Relaxed structures from a DFT study of an adlayer of N(CH3)2 on Mo/N-terminated β-Mo2N(001)

They can include metastable forms and reference structures, such as a clean host or a free molecule. Learned potentials proposed many of the starting structures, and made any amorphous part.

A slab (C2H6Mo72N37), relaxed in rev-vdW-DF2 with the first 72 atoms held:
117
Lattice="12.0037 0 0 -3.0009 9.0027 0 0 0 27.5" pbc="T T F"
Mo 1.511 1.5 6
Mo 7.512 1.5 6
Mo -1.49 4.501 6
Mo 4.511 4.501 6
Mo 1.51 7.502 6
Mo 7.512 7.502 6
N 0.01 0 6.094
N 6.012 0 6.094
N 3.011 3.001 6.094
N 9.013 3.001 6.094
N 0.01 6.002 6.094
N 6.012 6.002 6.094
Mo 4.511 1.5 6.189
Mo 10.513 1.5 6.189
Mo 1.511 4.501 6.189
Mo 7.512 4.501 6.189
Mo -1.49 7.502 6.189
Mo 4.511 7.502 6.189
Mo 3.011 0 7.997
Mo 9.013 0 7.997
Mo 0.01 3.001 7.997
Mo 6.012 3.001 7.997
Mo 3.011 6.002 7.997
Mo 9.013 6.002 7.997
N 1.511 1.5 8.091
N 7.512 1.5 8.091
N -1.49 4.501 8.091
N 4.511 4.501 8.091
N 1.51 7.502 8.091
N 7.512 7.502 8.091
Mo 0.01 0 8.185
Mo 6.012 0 8.185
Mo 3.011 3.001 8.185
Mo 9.013 3.001 8.185
Mo 0.01 6.002 8.185
Mo 6.012 6.002 8.185
Mo 4.511 1.5 9.993
Mo 10.513 1.5 9.993
Mo 1.511 4.501 9.993
Mo 7.512 4.501 9.993
Mo -1.49 7.502 9.993
Mo 4.511 7.502 9.993
N 3.011 0 10.088
N 9.013 0 10.088
N 0.01 3.001 10.088
N 6.012 3.001 10.088
N 3.011 6.002 10.088
N 9.013 6.002 10.088
Mo 1.511 1.5 10.182
Mo 7.512 1.5 10.182
Mo -1.49 4.501 10.182
Mo 4.511 4.501 10.182
Mo 1.51 7.502 10.182
Mo 7.512 7.502 10.182
Mo 0.01 0 11.99
Mo 6.012 0 11.99
Mo 3.011 3.001 11.99
Mo 9.013 3.001 11.99
Mo 0.01 6.002 11.99
Mo 6.012 6.002 11.99
N 4.511 1.5 12.084
N 10.513 1.5 12.084
N 1.511 4.501 12.084
N 7.512 4.501 12.084
N -1.49 7.502 12.084
N 4.511 7.502 12.084
Mo 3.011 0 12.178
Mo 9.013 0 12.178
Mo 0.01 3.001 12.178
Mo 6.012 3.001 12.178
Mo 3.011 6.002 12.178
Mo 9.013 6.002 12.178
N 0.009 0.004 14.045
N 6.015 0.008 14.05
N 6.01 5.993 14.05
N 3.008 3.004 14.074
N 9.014 2.999 14.067
N 0.01 6.004 14.059
Mo 1.511 7.501 14.15
Mo 7.509 7.5 14.076
Mo 1.515 1.493 14.167
Mo 7.527 1.498 14.172
Mo -1.474 4.481 14.16
Mo 4.543 4.51 14.196
Mo 4.518 1.523 14.264
Mo 10.527 1.516 14.255
Mo 1.51 4.511 14.266
Mo 7.489 4.506 14.277
Mo -1.499 7.503 14.253
Mo 4.508 7.517 14.261
Mo 0.055 0.052 16.043
Mo 5.968 0.052 16.041
Mo 0.011 2.992 15.98
Mo 6.005 3.006 16.014
Mo 2.973 5.978 15.958
Mo 9.031 5.973 15.961
Mo -0.001 8.997 15.976
Mo 3.014 3.018 16.07
Mo 8.997 3.014 16.062
Mo -0.028 6.021 16.055
Mo 5.933 6.117 16.134
N 7.615 7.49 16.142
Mo 5.962 8.88 16.054
N 1.541 1.528 16.349
N 7.51 1.503 16.338
N -1.474 4.476 16.337
N 1.497 7.506 16.303
N 4.511 4.515 16.36
N 5.662 7.538 17.859
H 3.529 7.564 17.913
H 7.718 7.499 18.444
C 4.399 7.601 18.601
C 6.72 7.554 18.891
H 4.326 8.531 19.196
H 4.295 6.745 19.296
H 6.658 8.481 19.493
H 6.599 6.693 19.576

A slab (C2H6Mo72N37), relaxed in rev-vdW-DF2 with the first 72 atoms held:
117
Lattice="12.0037 0 0 -3.0009 9.0027 0 0 0 27.5" pbc="T T F"
Mo 1.511 1.5 6
Mo 7.512 1.5 6
Mo -1.49 4.501 6
Mo 4.511 4.501 6
Mo 1.51 7.502 6
Mo 7.512 7.502 6
N 0.01 0 6.094
N 6.012 0 6.094
N 3.011 3.001 6.094
N 9.013 3.001 6.094
N 0.01 6.002 6.094
N 6.012 6.002 6.094
Mo 4.511 1.5 6.189
Mo 10.513 1.5 6.189
Mo 1.511 4.501 6.189
Mo 7.512 4.501 6.189
Mo -1.49 7.502 6.189
Mo 4.511 7.502 6.189
Mo 3.011 0 7.997
Mo 9.013 0 7.997
Mo 0.01 3.001 7.997
Mo 6.012 3.001 7.997
Mo 3.011 6.002 7.997
Mo 9.013 6.002 7.997
N 1.511 1.5 8.091
N 7.512 1.5 8.091
N -1.49 4.501 8.091
N 4.511 4.501 8.091
N 1.51 7.502 8.091
N 7.512 7.502 8.091
Mo 0.01 0 8.185
Mo 6.012 0 8.185
Mo 3.011 3.001 8.185
Mo 9.013 3.001 8.185
Mo 0.01 6.002 8.185
Mo 6.012 6.002 8.185
Mo 4.511 1.5 9.993
Mo 10.513 1.5 9.993
Mo 1.511 4.501 9.993
Mo 7.512 4.501 9.993
Mo -1.49 7.502 9.993
Mo 4.511 7.502 9.993
N 3.011 0 10.088
N 9.013 0 10.088
N 0.01 3.001 10.088
N 6.012 3.001 10.088
N 3.011 6.002 10.088
N 9.013 6.002 10.088
Mo 1.511 1.5 10.182
Mo 7.512 1.5 10.182
Mo -1.49 4.501 10.182
Mo 4.511 4.501 10.182
Mo 1.51 7.502 10.182
Mo 7.512 7.502 10.182
Mo 0.01 0 11.99
Mo 6.012 0 11.99
Mo 3.011 3.001 11.99
Mo 9.013 3.001 11.99
Mo 0.01 6.002 11.99
Mo 6.012 6.002 11.99
N 4.511 1.5 12.084
N 10.513 1.5 12.084
N 1.511 4.501 12.084
N 7.512 4.501 12.084
N -1.49 7.502 12.084
N 4.511 7.502 12.084
Mo 3.011 0 12.178
Mo 9.013 0 12.178
Mo 0.01 3.001 12.178
Mo 6.012 3.001 12.178
Mo 3.011 6.002 12.178
Mo 9.013 6.002 12.178
N 9.009 3.003 14.033
N 0.01 0.001 14.057
N 6.01 0.001 14.058
N 3.01 3.001 14.065
N 0.013 5.997 14.058
N 6.008 6.01 14.064
Mo 1.505 1.503 14.164
Mo 7.529 1.519 14.153
Mo 4.505 4.51 14.161
Mo 10.495 4.484 14.151
Mo 1.511 7.501 14.16
Mo 7.506 7.511 14.164
Mo 4.523 1.508 14.258
Mo 10.509 1.505 14.276
Mo 1.511 4.498 14.264
Mo 7.519 4.495 14.26
Mo -1.494 7.49 14.258
Mo 4.513 7.505 14.267
Mo 3.01 0.006 15.976
Mo 0.026 3.007 15.984
Mo 5.997 2.993 15.972
Mo 3.009 5.998 15.976
Mo 9.017 6.011 15.97
Mo -2.97 8.979 16.048
Mo 6.008 8.989 15.983
Mo 3.035 2.999 16.06
Mo 0.025 6.034 16.054
Mo 6.017 5.977 16.056
Mo 2.985 8.985 16.053
Mo 9.056 2.958 16.169
N 1.522 1.497 16.321
N 7.478 1.5 16.267
N -1.486 4.534 16.267
N 4.509 4.505 16.34
N 1.511 7.502 16.339
N 7.511 7.494 16.328
H 9.368 0.403 18.173
H -0.39 2.619 18.167
N 9.457 2.559 18.15
H 7.883 1.267 18.707
C 8.978 1.333 18.727
C 10.691 3.025 18.721
H -1.234 4.119 18.698
H 9.331 1.189 19.763
H 10.834 2.673 19.757

A slab (C2H6Mo72N37), relaxed in rev-vdW-DF2 with the first 72 atoms held:
117
Lattice="12.0037 0 0 -3.0009 9.0027 0 0 0 27.5" pbc="T T F"
Mo 1.511 1.5 6
Mo 7.512 1.5 6
Mo -1.49 4.501 6
Mo 4.511 4.501 6
Mo 1.51 7.502 6
Mo 7.512 7.502 6
N 0.01 0 6.094
N 6.012 0 6.094
N 3.011 3.001 6.094
N 9.013 3.001 6.094
N 0.01 6.002 6.094
N 6.012 6.002 6.094
Mo 4.511 1.5 6.189
Mo 10.513 1.5 6.189
Mo 1.511 4.501 6.189
Mo 7.512 4.501 6.189
Mo -1.49 7.502 6.189
Mo 4.511 7.502 6.189
Mo 3.011 0 7.997
Mo 9.013 0 7.997
Mo 0.01 3.001 7.997
Mo 6.012 3.001 7.997
Mo 3.011 6.002 7.997
Mo 9.013 6.002 7.997
N 1.511 1.5 8.091
N 7.512 1.5 8.091
N -1.49 4.501 8.091
N 4.511 4.501 8.091
N 1.51 7.502 8.091
N 7.512 7.502 8.091
Mo 0.01 0 8.185
Mo 6.012 0 8.185
Mo 3.011 3.001 8.185
Mo 9.013 3.001 8.185
Mo 0.01 6.002 8.185
Mo 6.012 6.002 8.185
Mo 4.511 1.5 9.993
Mo 10.513 1.5 9.993
Mo 1.511 4.501 9.993
Mo 7.512 4.501 9.993
Mo -1.49 7.502 9.993
Mo 4.511 7.502 9.993
N 3.011 0 10.088
N 9.013 0 10.088
N 0.01 3.001 10.088
N 6.012 3.001 10.088
N 3.011 6.002 10.088
N 9.013 6.002 10.088
Mo 1.511 1.5 10.182
Mo 7.512 1.5 10.182
Mo -1.49 4.501 10.182
Mo 4.511 4.501 10.182
Mo 1.51 7.502 10.182
Mo 7.512 7.502 10.182
Mo 0.01 0 11.99
Mo 6.012 0 11.99
Mo 3.011 3.001 11.99
Mo 9.013 3.001 11.99
Mo 0.01 6.002 11.99
Mo 6.012 6.002 11.99
N 4.511 1.5 12.084
N 10.513 1.5 12.084
N 1.511 4.501 12.084
N 7.512 4.501 12.084
N -1.49 7.502 12.084
N 4.511 7.502 12.084
Mo 3.011 0 12.178
Mo 9.013 0 12.178
Mo 0.01 3.001 12.178
Mo 6.012 3.001 12.178
Mo 3.011 6.002 12.178
Mo 9.013 6.002 12.178
N 6.012 0 14.034
N 0.01 0 14.066
Mo 7.5 1.483 14.131
N 3.01 3.003 14.063
N 9.018 3.001 14.055
N 0.005 6.003 14.055
N 6.013 5.999 14.063
Mo 1.523 7.52 14.132
Mo 1.517 1.498 14.168
Mo -1.49 4.501 14.162
Mo 4.512 4.501 14.165
Mo 7.507 7.503 14.168
Mo 4.515 1.487 14.269
Mo 10.502 1.489 14.261
Mo 1.517 4.51 14.262
Mo 7.505 4.494 14.262
Mo -1.48 7.513 14.261
Mo 4.508 7.516 14.268
Mo 9.034 0.016 15.974
Mo 0.014 2.995 15.976
Mo 6.023 3.017 15.965
Mo 3.002 5.988 15.965
Mo 9.009 6.008 15.976
Mo -0.011 8.987 15.975
Mo 0.008 0 16.061
Mo 3.005 3.005 16.057
Mo 9.028 3.031 16.052
Mo -0.007 5.97 16.052
Mo 6.015 6 16.057
Mo 6.006 0.003 16.197
N 7.531 1.522 16.244
N 1.49 7.477 16.244
N 1.508 1.5 16.335
N -1.491 4.5 16.335
N 4.511 4.501 16.338
N 7.514 7.502 16.335
N 5.981 0.026 18.201
H 0.93 8.52 18.412
H 8.026 0.529 18.454
C 7.132 0.284 19.049
C 1.806 8.798 19.022
H 4.544 0.705 19.597
H 6.943 1.131 19.738
H 1.976 7.979 19.75
H 4.367 8.399 19.669

A slab (C2H6Mo72N37), relaxed in rev-vdW-DF2 with the first 72 atoms held:
117
Lattice="12.0037 0 0 -3.0009 9.0027 0 0 0 27.5" pbc="T T F"
Mo 1.511 1.5 6
Mo 7.512 1.5 6
Mo -1.49 4.501 6
Mo 4.511 4.501 6
Mo 1.51 7.502 6
Mo 7.512 7.502 6
N 0.01 0 6.094
N 6.012 0 6.094
N 3.011 3.001 6.094
N 9.013 3.001 6.094
N 0.01 6.002 6.094
N 6.012 6.002 6.094
Mo 4.511 1.5 6.189
Mo 10.513 1.5 6.189
Mo 1.511 4.501 6.189
Mo 7.512 4.501 6.189
Mo -1.49 7.502 6.189
Mo 4.511 7.502 6.189
Mo 3.011 0 7.997
Mo 9.013 0 7.997
Mo 0.01 3.001 7.997
Mo 6.012 3.001 7.997
Mo 3.011 6.002 7.997
Mo 9.013 6.002 7.997
N 1.511 1.5 8.091
N 7.512 1.5 8.091
N -1.49 4.501 8.091
N 4.511 4.501 8.091
N 1.51 7.502 8.091
N 7.512 7.502 8.091
Mo 0.01 0 8.185
Mo 6.012 0 8.185
Mo 3.011 3.001 8.185
Mo 9.013 3.001 8.185
Mo 0.01 6.002 8.185
Mo 6.012 6.002 8.185
Mo 4.511 1.5 9.993
Mo 10.513 1.5 9.993
Mo 1.511 4.501 9.993
Mo 7.512 4.501 9.993
Mo -1.49 7.502 9.993
Mo 4.511 7.502 9.993
N 3.011 0 10.088
N 9.013 0 10.088
N 0.01 3.001 10.088
N 6.012 3.001 10.088
N 3.011 6.002 10.088
N 9.013 6.002 10.088
Mo 1.511 1.5 10.182
Mo 7.512 1.5 10.182
Mo -1.49 4.501 10.182
Mo 4.511 4.501 10.182
Mo 1.51 7.502 10.182
Mo 7.512 7.502 10.182
Mo 0.01 0 11.99
Mo 6.012 0 11.99
Mo 3.011 3.001 11.99
Mo 9.013 3.001 11.99
Mo 0.01 6.002 11.99
Mo 6.012 6.002 11.99
N 4.511 1.5 12.084
N 10.513 1.5 12.084
N 1.511 4.501 12.084
N 7.512 4.501 12.084
N -1.49 7.502 12.084
N 4.511 7.502 12.084
Mo 3.011 0 12.178
Mo 9.013 0 12.178
Mo 0.01 3.001 12.178
Mo 6.012 3.001 12.178
Mo 3.011 6.002 12.178
Mo 9.013 6.002 12.178
N 9.013 3.001 14.034
Mo 7.529 1.512 14.13
N 3.011 3.001 14.062
Mo 10.497 4.49 14.129
N 0.014 6.003 14.055
N 6.01 6.004 14.065
N -2.99 9 14.065
N 3.007 9.002 14.055
Mo 1.508 1.5 14.163
Mo 4.513 4.501 14.163
Mo 1.51 7.502 14.162
Mo 7.512 7.503 14.174
Mo 4.519 1.51 14.259
Mo 10.502 1.507 14.269
Mo 1.503 4.492 14.259
Mo 7.524 4.495 14.269
Mo -1.498 7.493 14.263
Mo 4.519 7.511 14.263
Mo 3.009 0.009 15.976
Mo 0.028 3.017 15.967
Mo 5.995 2.985 15.967
Mo 3.013 5.993 15.976
Mo 9.023 6.021 15.97
Mo 6.002 8.983 15.971
Mo 3.011 3.001 16.059
Mo 0.035 6.024 16.052
Mo 6.009 6.001 16.058
Mo -2.988 9.002 16.058
Mo 2.985 8.98 16.052
N 7.489 1.478 16.242
Mo 9.013 2.999 16.195
N -1.469 4.522 16.242
N 1.51 1.502 16.331
N 4.511 4.499 16.331
N 1.51 7.502 16.335
N 7.512 7.502 16.345
N 9.02 2.991 18.2
H 8.521 0.941 18.424
H 9.514 5.04 18.439
C 8.781 1.824 19.03
C 9.268 4.15 19.039
H 9.682 1.575 19.625
H 7.949 1.998 19.741
H 10.112 3.971 19.735
H 8.375 4.388 19.651

A slab (C2H6Mo72N37), relaxed in rev-vdW-DF2 with the first 72 atoms held:
117
Lattice="12.0037 0 0 -3.0009 9.0027 0 0 0 27.5" pbc="T T F"
Mo 1.511 1.5 6
Mo 7.512 1.5 6
Mo -1.49 4.501 6
Mo 4.511 4.501 6
Mo 1.51 7.502 6
Mo 7.512 7.502 6
N 0.01 0 6.094
N 6.012 0 6.094
N 3.011 3.001 6.094
N 9.013 3.001 6.094
N 0.01 6.002 6.094
N 6.012 6.002 6.094
Mo 4.511 1.5 6.189
Mo 10.513 1.5 6.189
Mo 1.511 4.501 6.189
Mo 7.512 4.501 6.189
Mo -1.49 7.502 6.189
Mo 4.511 7.502 6.189
Mo 3.011 0 7.997
Mo 9.013 0 7.997
Mo 0.01 3.001 7.997
Mo 6.012 3.001 7.997
Mo 3.011 6.002 7.997
Mo 9.013 6.002 7.997
N 1.511 1.5 8.091
N 7.512 1.5 8.091
N -1.49 4.501 8.091
N 4.511 4.501 8.091
N 1.51 7.502 8.091
N 7.512 7.502 8.091
Mo 0.01 0 8.185
Mo 6.012 0 8.185
Mo 3.011 3.001 8.185
Mo 9.013 3.001 8.185
Mo 0.01 6.002 8.185
Mo 6.012 6.002 8.185
Mo 4.511 1.5 9.993
Mo 10.513 1.5 9.993
Mo 1.511 4.501 9.993
Mo 7.512 4.501 9.993
Mo -1.49 7.502 9.993
Mo 4.511 7.502 9.993
N 3.011 0 10.088
N 9.013 0 10.088
N 0.01 3.001 10.088
N 6.012 3.001 10.088
N 3.011 6.002 10.088
N 9.013 6.002 10.088
Mo 1.511 1.5 10.182
Mo 7.512 1.5 10.182
Mo -1.49 4.501 10.182
Mo 4.511 4.501 10.182
Mo 1.51 7.502 10.182
Mo 7.512 7.502 10.182
Mo 0.01 0 11.99
Mo 6.012 0 11.99
Mo 3.011 3.001 11.99
Mo 9.013 3.001 11.99
Mo 0.01 6.002 11.99
Mo 6.012 6.002 11.99
N 4.511 1.5 12.084
N 10.513 1.5 12.084
N 1.511 4.501 12.084
N 7.512 4.501 12.084
N -1.49 7.502 12.084
N 4.511 7.502 12.084
Mo 3.011 0 12.178
Mo 9.013 0 12.178
Mo 0.01 3.001 12.178
Mo 6.012 3.001 12.178
Mo 3.011 6.002 12.178
Mo 9.013 6.002 12.178
N 6.012 0 14.034
N 0.01 0 14.066
Mo 7.5 1.483 14.132
N 3.01 3.003 14.063
N 9.018 3 14.055
N 0.005 6.002 14.055
N 6.012 6 14.063
Mo 1.523 7.52 14.131
Mo 1.516 1.499 14.168
Mo -1.49 4.501 14.162
Mo 4.511 4.501 14.165
Mo 7.506 7.504 14.168
Mo 4.515 1.487 14.268
Mo 10.502 1.49 14.261
Mo 1.518 4.509 14.262
Mo 7.505 4.493 14.262
Mo -1.479 7.513 14.261
Mo 4.508 7.516 14.268
Mo 9.034 0.016 15.974
Mo 0.014 2.995 15.976
Mo 6.022 3.016 15.965
Mo 3.001 5.987 15.965
Mo 9.009 6.008 15.976
Mo -0.011 8.987 15.974
Mo 0.01 0 16.061
Mo 3.006 3.004 16.057
Mo 9.029 3.031 16.052
Mo -0.007 5.971 16.052
Mo 6.016 5.999 16.057
Mo 6.012 0 16.197
N 7.532 1.524 16.244
N 1.49 7.478 16.244
N 1.508 1.501 16.335
N -1.491 4.501 16.335
N 4.511 4.501 16.338
N 7.514 7.502 16.335
N 3.01 9 18.201
H 8.058 0.504 18.435
H 0.964 8.488 18.433
C 7.173 0.245 19.037
C 1.847 8.754 19.036
H 4.595 0.65 19.631
H 4.421 8.35 19.637
H 6.991 1.079 19.743
H 2.03 7.923 19.746

A slab (C4H12Mo72N38), relaxed in rev-vdW-DF2 with the first 72 atoms held:
126
Lattice="12.0037 0 0 -3.0009 9.0027 0 0 0 27.5" pbc="T T F"
Mo 1.511 1.5 6
Mo 7.512 1.5 6
Mo -1.49 4.501 6
Mo 4.511 4.501 6
Mo 1.51 7.502 6
Mo 7.512 7.502 6
N 0.01 0 6.094
N 6.012 0 6.094
N 3.011 3.001 6.094
N 9.013 3.001 6.094
N 0.01 6.002 6.094
N 6.012 6.002 6.094
Mo 4.511 1.5 6.189
Mo 10.513 1.5 6.189
Mo 1.511 4.501 6.189
Mo 7.512 4.501 6.189
Mo -1.49 7.502 6.189
Mo 4.511 7.502 6.189
Mo 3.011 0 7.997
Mo 9.013 0 7.997
Mo 0.01 3.001 7.997
Mo 6.012 3.001 7.997
Mo 3.011 6.002 7.997
Mo 9.013 6.002 7.997
N 1.511 1.5 8.091
N 7.512 1.5 8.091
N -1.49 4.501 8.091
N 4.511 4.501 8.091
N 1.51 7.502 8.091
N 7.512 7.502 8.091
Mo 0.01 0 8.185
Mo 6.012 0 8.185
Mo 3.011 3.001 8.185
Mo 9.013 3.001 8.185
Mo 0.01 6.002 8.185
Mo 6.012 6.002 8.185
Mo 4.511 1.5 9.993
Mo 10.513 1.5 9.993
Mo 1.511 4.501 9.993
Mo 7.512 4.501 9.993
Mo -1.49 7.502 9.993
Mo 4.511 7.502 9.993
N 3.011 0 10.088
N 9.013 0 10.088
N 0.01 3.001 10.088
N 6.012 3.001 10.088
N 3.011 6.002 10.088
N 9.013 6.002 10.088
Mo 1.511 1.5 10.182
Mo 7.512 1.5 10.182
Mo -1.49 4.501 10.182
Mo 4.511 4.501 10.182
Mo 1.51 7.502 10.182
Mo 7.512 7.502 10.182
Mo 0.01 0 11.99
Mo 6.012 0 11.99
Mo 3.011 3.001 11.99
Mo 9.013 3.001 11.99
Mo 0.01 6.002 11.99
Mo 6.012 6.002 11.99
N 4.511 1.5 12.084
N 10.513 1.5 12.084
N 1.511 4.501 12.084
N 7.512 4.501 12.084
N -1.49 7.502 12.084
N 4.511 7.502 12.084
Mo 3.011 0 12.178
Mo 9.013 0 12.178
Mo 0.01 3.001 12.178
Mo 6.012 3.001 12.178
Mo 3.011 6.002 12.178
Mo 9.013 6.002 12.178
N 0.009 5.995 14.035
N 6.011 5.995 14.035
N 0.014 0.008 14.051
N 6.016 0.008 14.051
N 3.012 3.002 14.079
N 9.014 3.002 14.079
Mo 1.516 7.504 14.068
Mo 7.518 7.504 14.069
Mo 1.465 1.51 14.191
Mo 7.467 1.509 14.191
Mo 4.492 4.514 14.178
Mo 10.493 4.514 14.178
Mo -1.481 7.489 14.247
Mo 4.521 7.489 14.247
Mo 4.532 1.486 14.274
Mo 10.533 1.486 14.274
Mo 1.49 4.468 14.253
Mo 7.491 4.468 14.253
Mo 3.04 0.058 15.937
Mo 9.042 0.058 15.937
Mo 0.019 3.003 16.011
Mo 6.021 3.003 16.011
Mo 0.007 5.902 16.027
Mo 6.009 5.902 16.027
Mo 3.052 6.12 16.043
Mo 9.054 6.12 16.043
Mo 3.015 2.975 16.071
Mo 9.017 2.975 16.071
N 1.422 7.515 16.138
N 7.424 7.516 16.138
Mo -2.879 8.881 16.128
Mo 3.123 8.881 16.128
N 1.496 1.508 16.37
N 7.498 1.508 16.37
N 4.481 4.472 16.354
N 10.483 4.472 16.354
H -0.489 7.236 17.838
H 5.514 7.23 17.839
N 3.4 7.426 17.849
N 9.401 7.426 17.849
H 1.387 7.681 18.477
H 7.388 7.679 18.476
C -1.336 7.248 18.555
C 4.666 7.246 18.555
C 2.371 7.482 18.904
C 8.372 7.48 18.904
H -1.322 6.305 19.135
H 4.678 6.304 19.136
H -1.131 8.084 19.255
H 4.873 8.082 19.253
H 2.328 6.527 19.464
H 8.329 6.525 19.463
H 2.604 8.291 19.623
H 8.604 8.289 19.624

A slab (C4H12Mo72N38), relaxed in rev-vdW-DF2 with the first 72 atoms held:
126
Lattice="12.0037 0 0 -3.0009 9.0027 0 0 0 27.5" pbc="T T F"
Mo 1.511 1.5 6
Mo 7.512 1.5 6
Mo -1.49 4.501 6
Mo 4.511 4.501 6
Mo 1.51 7.502 6
Mo 7.512 7.502 6
N 0.01 0 6.094
N 6.012 0 6.094
N 3.011 3.001 6.094
N 9.013 3.001 6.094
N 0.01 6.002 6.094
N 6.012 6.002 6.094
Mo 4.511 1.5 6.189
Mo 10.513 1.5 6.189
Mo 1.511 4.501 6.189
Mo 7.512 4.501 6.189
Mo -1.49 7.502 6.189
Mo 4.511 7.502 6.189
Mo 3.011 0 7.997
Mo 9.013 0 7.997
Mo 0.01 3.001 7.997
Mo 6.012 3.001 7.997
Mo 3.011 6.002 7.997
Mo 9.013 6.002 7.997
N 1.511 1.5 8.091
N 7.512 1.5 8.091
N -1.49 4.501 8.091
N 4.511 4.501 8.091
N 1.51 7.502 8.091
N 7.512 7.502 8.091
Mo 0.01 0 8.185
Mo 6.012 0 8.185
Mo 3.011 3.001 8.185
Mo 9.013 3.001 8.185
Mo 0.01 6.002 8.185
Mo 6.012 6.002 8.185
Mo 4.511 1.5 9.993
Mo 10.513 1.5 9.993
Mo 1.511 4.501 9.993
Mo 7.512 4.501 9.993
Mo -1.49 7.502 9.993
Mo 4.511 7.502 9.993
N 3.011 0 10.088
N 9.013 0 10.088
N 0.01 3.001 10.088
N 6.012 3.001 10.088
N 3.011 6.002 10.088
N 9.013 6.002 10.088
Mo 1.511 1.5 10.182
Mo 7.512 1.5 10.182
Mo -1.49 4.501 10.182
Mo 4.511 4.501 10.182
Mo 1.51 7.502 10.182
Mo 7.512 7.502 10.182
Mo 0.01 0 11.99
Mo 6.012 0 11.99
Mo 3.011 3.001 11.99
Mo 9.013 3.001 11.99
Mo 0.01 6.002 11.99
Mo 6.012 6.002 11.99
N 4.511 1.5 12.084
N 10.513 1.5 12.084
N 1.511 4.501 12.084
N 7.512 4.501 12.084
N -1.49 7.502 12.084
N 4.511 7.502 12.084
Mo 3.011 0 12.178
Mo 9.013 0 12.178
Mo 0.01 3.001 12.178
Mo 6.012 3.001 12.178
Mo 3.011 6.002 12.178
Mo 9.013 6.002 12.178
N 6.014 0.008 14.045
N -2.993 8.994 14.049
Mo 1.499 1.515 14.149
Mo 7.491 1.496 14.076
N 3.01 3.001 14.062
N 9.016 3.003 14.053
N 0.012 5.994 14.06
N 6.01 5.997 14.055
Mo 1.517 7.519 14.123
Mo 1.488 4.47 14.248
Mo 4.484 4.52 14.166
Mo 10.474 4.491 14.189
Mo -1.485 7.485 14.25
Mo 7.496 7.505 14.165
Mo 4.538 1.489 14.265
Mo 10.513 1.475 14.263
Mo 7.523 4.479 14.272
Mo 4.511 7.479 14.254
Mo 3.009 0.035 15.967
Mo 9.085 0.155 16.026
Mo 0.049 3.034 15.956
Mo 6.007 3.02 15.981
Mo -0.034 5.94 16.049
Mo 9.03 6.008 16.005
Mo 3.041 6.084 16.041
Mo -2.917 8.931 16.035
N 7.403 1.491 16.142
Mo 9.079 2.902 16.131
Mo 3.051 2.96 16.053
Mo 6.061 5.953 16.054
Mo 3.035 8.794 16.124
N 1.373 7.475 16.214
N 1.5 1.513 16.318
N 4.5 4.511 16.33
N 7.522 7.501 16.32
N 10.487 4.467 16.372
H -0.508 1.53 17.922
N 9.362 1.524 17.862
H 5.521 7.235 17.892
N 3.384 7.303 17.867
H 7.304 1.479 18.444
H 1.352 7.441 18.512
C 10.625 1.525 18.607
C 4.652 7.04 18.556
C 8.302 1.57 18.889
H 4.693 6.001 18.937
C 2.352 7.28 18.925
H 10.712 0.629 19.252
H 10.709 2.418 19.256
H 4.794 7.716 19.42
H 8.35 2.523 19.45
H 2.359 6.308 19.457
H 8.437 0.749 19.618
H 2.554 8.075 19.668
